Relaxed surfaces of ZnBeTe2 (P-4m2)

Miller indices refer to the conventional cell with roughly a = 4.2 Å, c = 6.0 Å. A slab's termination, or an adsorbate's site, needn't be the most stable one. Unless it was free, the lattice is the bulk crystal's, which may come from another functional.

A (001) slab (6 Be, 12 Te and 6 Zn atoms), relaxed in r2SCAN+rVV10:
24
Lattice="5.8442 0 0 0 5.8442 0 0 0 31.9558" pbc="T T F"
Zn 0 0 8.331
Te 1.688 1.688 8.628
Te 4.156 4.156 8.628
Be 2.922 0 10.06
Be 0 2.922 10.06
Te 4.406 1.438 11.436
Te 1.438 4.406 11.436
Zn 2.922 2.922 12.995
Zn 0 0 13.062
Te 1.473 1.473 14.623
Te 4.372 4.372 14.623
Be 2.922 0 15.978
Be 0 2.922 15.978
Te 4.395 1.45 17.333
Te 1.45 4.395 17.333
Zn 2.922 2.922 18.893
Zn 0 0 18.961
Te 1.484 1.484 20.519
Te 4.36 4.36 20.519
Be 2.922 0 21.896
Be 0 2.922 21.896
Te 4.61 1.234 23.328
Te 1.234 4.61 23.328
Zn 2.922 2.922 23.624
